Relaxed structures: P4/mmm TaRu(110) on I4/mcm Hf2Si(101)

2 cells of TaRu(110) on 1 of Hf2Si(101), with [1-1-1] along [1-1-1]; the film is strained by −3.2% and −3.2% in the plane and +4.5% along its normal. The learned potential PET-MAD placed the film on the substrate, for up to three pairs of terminations. DFT then relaxed up to 6 Å on each side of the interface, with the rest of the substrate held and the rest of the film rigid, and the same atoms of each slab alone.

The interface (12 Hf, 12 Ru, 6 Si and 12 Ta atoms), relaxed in r2SCAN+rVV10:
42
Lattice="5.2934 0 0 1.2558 5.1422 0 0 0 38.4" pbc="T T F"
Hf 4.273 4.702 7.176
Si 0.401 0.236 7.323
Hf 1.686 2.634 7.878
Hf 4.276 2.051 9.031
Si 5.666 4.44 9.467
Hf 1.769 0.076 9.81
Hf 1.747 2.679 11.096
Si 4.396 3.45 11.468
Hf 4.52 0.694 11.867
Hf 1.756 0.076 13.124
Si 3.126 2.464 13.509
Hf 5.777 3.239 13.873
Hf 4.53 0.686 15.146
Si 1.863 1.496 15.497
Hf 3.244 3.87 15.955
Hf 5.805 3.238 17.226
Si 0.586 0.43 17.635
Hf 3.288 1.26 17.784
Ta 3.405 4.071 19.247
Ta 5.553 1.814 19.878
Ru 5.989 4.458 19.94
Ru 2.892 1.736 20.244
Ta 1.951 3.196 22.105
Ta 3.776 0.369 22.154
Ru 1.113 0.598 22.227
Ru 4.593 2.981 22.224
Ta 5.419 1.707 24.41
Ru 2.772 1.867 24.395
Ru 6.196 4.233 24.443
Ta 3.55 4.398 24.42
Ta 3.856 0.466 26.642
Ta 1.837 3.037 26.642
Ru 1.207 0.465 26.673
Ru 4.482 3.036 26.673
Ru 2.845 1.752 28.871
Ta 5.493 1.75 28.947
Ta 3.475 4.321 28.947
Ru 6.12 4.323 28.871
Ru 1.212 0.472 30.998
Ru 4.486 3.043 30.998
Ta 3.859 0.469 31.258
Ta 1.84 3.04 31.258

The strained slab of P4/mmm TaRu(110) alone (12 Ru and 12 Ta atoms), relaxed in r2SCAN+rVV10:
24
Lattice="5.2934 0 0 1.2558 5.1422 0 0 0 25.6" pbc="T T F"
Ta 5.645 1.842 7.031
Ta 3.612 4.403 7.114
Ru 2.993 1.831 7.392
Ru 6.261 4.417 7.393
Ta 4.13 0.651 9.42
Ta 1.845 3.013 9.431
Ru 1.466 0.398 9.472
Ru 4.51 3.263 9.468
Ru 3.044 1.697 11.7
Ta 5.695 1.879 11.697
Ta 3.497 4.308 11.696
Ru 6.145 4.489 11.7
Ta 3.957 0.513 13.921
Ta 1.938 3.084 13.921
Ru 1.308 0.513 13.953
Ru 4.583 3.084 13.953
Ru 2.946 1.799 16.151
Ta 5.595 1.798 16.226
Ta 3.576 4.369 16.226
Ru 6.221 4.371 16.151
Ru 1.313 0.519 18.278
Ru 4.587 3.09 18.278
Ta 3.96 0.516 18.538
Ta 1.942 3.088 18.538
